Relaxed structures from a DFT study of the etch step (*Ge)2(*SiH)GeH + OH(g) → (*Ge)2(*SiH)Ge• + H2O(g) (OH• taking H) on Si0.5Ge0.5(100)-(2×1), with one H on each dimer atom

They can include metastable forms, forms that only their symmetry keeps from distorting, and reference structures, such as a clean host or a free molecule. Many lattices were held, and may come from another functional. Learned potentials proposed many of the starting structures, and made any amorphous part.

A slab (28 Ge, 25 H, 1 O and 28 Si atoms, net moment 1 μB), relaxed in r2SCAN+rVV10 with the first 32 atoms held:
82
Lattice="11.0667 0 0 0 11.0667 0 0 0 27.5" pbc="T T F"
H 3.598 0.842 6.015
H 9.121 0.841 6.005
H 4.704 1.916 6.021
H 10.257 1.954 6.036
H 0.807 3.582 6.037
H 6.372 3.599 6.017
H 1.93 4.685 6.029
H 7.483 4.721 6.046
H 9.133 6.326 6.044
H 3.584 6.371 6
H 4.724 7.489 6.036
H 10.237 7.505 6.044
H 0.831 9.102 6.049
H 6.342 9.119 6.042
H 1.928 10.234 6.017
H 7.467 10.225 6.018
Ge 2.767 0 6.959
Ge 8.3 0 6.959
Si 0 2.767 6.959
Ge 5.533 2.767 6.959
Ge 2.767 5.533 6.959
Si 8.3 5.533 6.959
Si 0 8.3 6.959
Si 5.533 8.3 6.959
Si 1.383 1.383 8.343
Ge 6.917 1.383 8.343
Si 4.15 4.15 8.343
Ge 9.683 4.15 8.343
Si 1.383 6.917 8.343
Si 6.917 6.917 8.343
Ge 4.15 9.683 8.343
Ge 9.683 9.683 8.343
Si 2.723 2.809 9.673
Si 0.052 5.512 9.705
Ge 5.53 5.536 9.727
Ge 2.753 8.281 9.746
Si 8.255 8.301 9.687
Si 5.548 11.049 9.718
Ge 11.065 0.047 9.763
Ge 8.333 2.742 9.792
Ge 4.113 1.384 10.993
Ge 9.664 6.899 10.992
Si 1.365 4.123 11.134
Si 6.935 4.167 11.069
Si 1.397 9.707 11.063
Si 9.721 1.403 11.236
Ge 4.157 6.92 11.231
Ge 6.904 9.666 11.17
Ge 5.528 2.792 12.38
Si 8.266 5.549 12.371
Ge 11.053 8.327 12.368
Si 2.76 11.06 12.369
Si 0.042 2.763 12.589
Ge 2.718 5.489 12.62
Si 5.534 8.311 12.648
Ge 8.345 11.058 12.634
Si 1.457 1.293 13.841
Si 4.08 9.777 13.839
Ge 6.829 1.425 13.938
Ge 9.641 4.238 13.857
Si 6.98 6.85 13.854
Ge 1.279 6.981 13.936
Si 9.776 9.607 13.917
Ge 4.208 4.082 13.97
Si 4.991 0.449 15.116
Si 6.049 5.097 15.122
Ge 8.795 7.786 15.131
Ge 2.271 8.866 15.128
Si 0.515 10.579 15.063
Ge 3.257 2.173 15.171
Ge 7.763 3.333 15.154
Si 10.519 6.052 15.152
H 5.353 0.026 16.5
H 5.713 5.507 16.517
H 0.171 10.966 16.471
H 2.849 2.502 16.621
O 11.061 2.834 16.597
H 10.85 5.667 16.552
H 8.365 8.168 16.565
H 2.667 8.536 16.586
H 10.111 2.978 16.701
H 0.116 1.901 16.808

A slab (28 Ge, 25 H, 1 O and 28 Si atoms, net moment 1 μB), relaxed in r2SCAN+rVV10 with the first 32 atoms held:
82
Lattice="11.0667 0 0 0 11.0667 0 0 0 27.5" pbc="T T F"
H 3.598 0.842 6.015
H 9.121 0.841 6.005
H 4.704 1.916 6.021
H 10.257 1.954 6.036
H 0.807 3.582 6.037
H 6.372 3.599 6.017
H 1.93 4.685 6.029
H 7.483 4.721 6.046
H 9.133 6.326 6.044
H 3.584 6.371 6
H 4.724 7.489 6.036
H 10.237 7.505 6.044
H 0.831 9.102 6.049
H 6.342 9.119 6.042
H 1.928 10.234 6.017
H 7.467 10.225 6.018
Ge 2.767 0 6.959
Ge 8.3 0 6.959
Si 0 2.767 6.959
Ge 5.533 2.767 6.959
Ge 2.767 5.533 6.959
Si 8.3 5.533 6.959
Si 0 8.3 6.959
Si 5.533 8.3 6.959
Si 1.383 1.383 8.343
Ge 6.917 1.383 8.343
Si 4.15 4.15 8.343
Ge 9.683 4.15 8.343
Si 1.383 6.917 8.343
Si 6.917 6.917 8.343
Ge 4.15 9.683 8.343
Ge 9.683 9.683 8.343
Si 2.721 2.808 9.668
Si 0.059 5.513 9.709
Ge 5.535 5.536 9.72
Si 8.256 8.3 9.683
Si 5.56 11.043 9.722
Ge 0 0.047 9.759
Ge 8.337 2.731 9.796
Ge 2.75 8.274 9.754
Ge 4.118 1.388 10.977
Ge 9.655 6.906 10.997
Si 1.367 4.12 11.138
Si 6.935 4.165 11.057
Si 1.387 9.716 11.077
Si 9.725 1.383 11.244
Ge 4.168 6.92 11.233
Ge 6.925 9.658 11.182
Ge 5.524 2.789 12.354
Si 8.281 5.53 12.361
Ge 11.042 8.331 12.384
Si 2.785 11.056 12.359
Si 0.045 2.749 12.585
Ge 2.726 5.491 12.613
Si 5.556 8.301 12.652
Ge 8.374 11.029 12.658
Si 1.474 1.277 13.822
Si 7.004 6.827 13.846
Si 4.106 9.777 13.836
Ge 6.823 1.444 13.904
Ge 9.634 4.217 13.854
Ge 1.279 6.989 13.937
Ge 4.224 4.081 13.96
Si 9.431 9.977 14.594
Si 5.014 0.459 15.111
Si 6.074 5.079 15.115
Si 10.541 6.016 15.14
Ge 2.303 8.856 15.119
Si 0.59 10.591 15.129
Ge 3.267 2.17 15.151
Ge 7.766 3.311 15.154
Ge 8.808 7.715 15.176
O 8.544 10.869 15.722
H 0.473 0.002 16.546
H 5.372 0.046 16.498
H 5.732 5.497 16.507
H 10.896 5.607 16.531
H 2.826 2.509 16.593
H 8.17 2.961 16.598
H 8.3 7.852 16.641
H 2.709 8.502 16.568
H 8.741 10.696 16.649

A slab (28 Ge, 25 H, 1 O and 28 Si atoms, net moment 1 μB), relaxed in r2SCAN+rVV10 with the first 32 atoms held:
82
Lattice="11.0667 0 0 0 11.0667 0 0 0 27.5" pbc="T T F"
H 3.598 0.842 6.015
H 9.121 0.841 6.005
H 4.704 1.916 6.021
H 10.257 1.954 6.036
H 0.807 3.582 6.037
H 6.372 3.599 6.017
H 1.93 4.685 6.029
H 7.483 4.721 6.046
H 9.133 6.326 6.044
H 3.584 6.371 6
H 4.724 7.489 6.036
H 10.237 7.505 6.044
H 0.831 9.102 6.049
H 6.342 9.119 6.042
H 1.928 10.234 6.017
H 7.467 10.225 6.018
Ge 2.767 0 6.959
Ge 8.3 0 6.959
Si 0 2.767 6.959
Ge 5.533 2.767 6.959
Ge 2.767 5.533 6.959
Si 8.3 5.533 6.959
Si 0 8.3 6.959
Si 5.533 8.3 6.959
Si 1.383 1.383 8.343
Ge 6.917 1.383 8.343
Si 4.15 4.15 8.343
Ge 9.683 4.15 8.343
Si 1.383 6.917 8.343
Si 6.917 6.917 8.343
Ge 4.15 9.683 8.343
Ge 9.683 9.683 8.343
Si 2.721 2.807 9.668
Si 0.059 5.512 9.708
Ge 5.532 5.538 9.719
Si 8.254 8.301 9.683
Si 5.563 11.04 9.723
Ge 11.065 0.049 9.759
Ge 8.338 2.728 9.798
Ge 2.749 8.275 9.754
Ge 4.117 1.383 10.975
Ge 9.655 6.906 10.993
Si 1.367 4.12 11.137
Si 6.935 4.167 11.053
Si 1.385 9.715 11.074
Ge 4.165 6.919 11.233
Ge 6.93 9.66 11.189
Si 9.723 1.378 11.251
Ge 5.518 2.793 12.347
Si 8.282 5.531 12.357
Ge 11.032 8.338 12.38
Si 2.781 11.055 12.357
Si 0.045 2.75 12.585
Ge 2.72 5.493 12.615
Si 5.553 8.3 12.649
Ge 8.396 11.006 12.68
Si 1.473 1.276 13.821
Si 7.005 6.829 13.84
Si 4.098 9.772 13.832
Ge 6.833 1.452 13.882
Ge 9.634 4.22 13.854
Ge 1.271 6.997 13.933
Ge 4.224 4.083 13.959
Si 9.426 9.992 14.676
Si 5.014 0.463 15.086
Si 6.075 5.08 15.112
Si 10.538 6.021 15.143
Ge 2.289 8.864 15.122
Ge 3.267 2.174 15.151
Ge 7.766 3.312 15.155
Ge 8.795 7.714 15.19
Si 0.591 10.617 15.163
O 8.692 10.861 15.91
H 7.787 10.632 16.149
H 5.402 0.038 16.469
H 5.731 5.5 16.502
H 10.895 5.613 16.532
H 0.525 0.041 16.573
H 2.838 2.5 16.599
H 8.165 2.954 16.595
H 8.268 7.816 16.65
H 2.706 8.502 16.566

A slab (28 Ge, 25 H, 1 O and 28 Si atoms, net moment 1 μB), relaxed in r2SCAN+rVV10 with the first 32 atoms held:
82
Lattice="11.0667 0 0 0 11.0667 0 0 0 27.5" pbc="T T F"
H 3.598 0.842 6.015
H 9.121 0.841 6.005
H 4.704 1.916 6.021
H 10.257 1.954 6.036
H 0.807 3.582 6.037
H 6.372 3.599 6.017
H 1.93 4.685 6.029
H 7.483 4.721 6.046
H 9.133 6.326 6.044
H 3.584 6.371 6
H 4.724 7.489 6.036
H 10.237 7.505 6.044
H 0.831 9.102 6.049
H 6.342 9.119 6.042
H 1.928 10.234 6.017
H 7.467 10.225 6.018
Ge 2.767 0 6.959
Ge 8.3 0 6.959
Si 0 2.767 6.959
Ge 5.533 2.767 6.959
Ge 2.767 5.533 6.959
Si 8.3 5.533 6.959
Si 0 8.3 6.959
Si 5.533 8.3 6.959
Si 1.383 1.383 8.343
Ge 6.917 1.383 8.343
Si 4.15 4.15 8.343
Ge 9.683 4.15 8.343
Si 1.383 6.917 8.343
Si 6.917 6.917 8.343
Ge 4.15 9.683 8.343
Ge 9.683 9.683 8.343
Si 2.72 2.809 9.672
Si 0.058 5.502 9.707
Ge 5.529 5.534 9.72
Si 8.258 8.304 9.683
Si 5.548 11.042 9.724
Ge 11.065 0.049 9.763
Ge 8.342 2.738 9.795
Ge 2.759 8.282 9.75
Ge 4.109 1.399 11
Ge 9.664 6.897 10.976
Si 1.373 4.112 11.147
Si 6.936 4.168 11.054
Si 1.384 9.708 11.075
Si 9.732 1.397 11.247
Ge 4.164 6.916 11.231
Ge 6.914 9.665 11.177
Si 8.259 5.563 12.344
Si 2.822 11.001 12.345
Ge 5.552 2.777 12.369
Ge 11.052 8.304 12.367
Si 0.039 2.767 12.607
Ge 2.735 5.477 12.621
Si 5.551 8.296 12.645
Ge 8.355 11.057 12.643
Ge 9.612 4.264 13.822
Si 4.106 9.758 13.842
Ge 6.851 1.441 13.939
Si 6.99 6.838 13.852
Ge 1.289 6.963 13.933
Si 9.789 9.596 13.912
Ge 4.238 4.068 13.952
Si 1.048 1.691 14.524
Si 5.021 0.437 15.101
Si 6.07 5.077 15.117
Si 10.516 6.039 15.14
Ge 8.803 7.781 15.126
Ge 2.291 8.85 15.111
Si 0.512 10.524 15.118
Ge 3.318 2.17 15.19
Ge 7.793 3.339 15.158
O 0.176 2.575 15.669
H 5.372 0.015 16.489
H 5.717 5.492 16.506
H 10.845 5.627 16.534
H 0.336 2.343 16.59
H 8.213 3.003 16.599
H 8.371 8.166 16.559
H 2.694 8.516 16.566
H 0.114 10.69 16.556
H 3.144 2.577 16.682
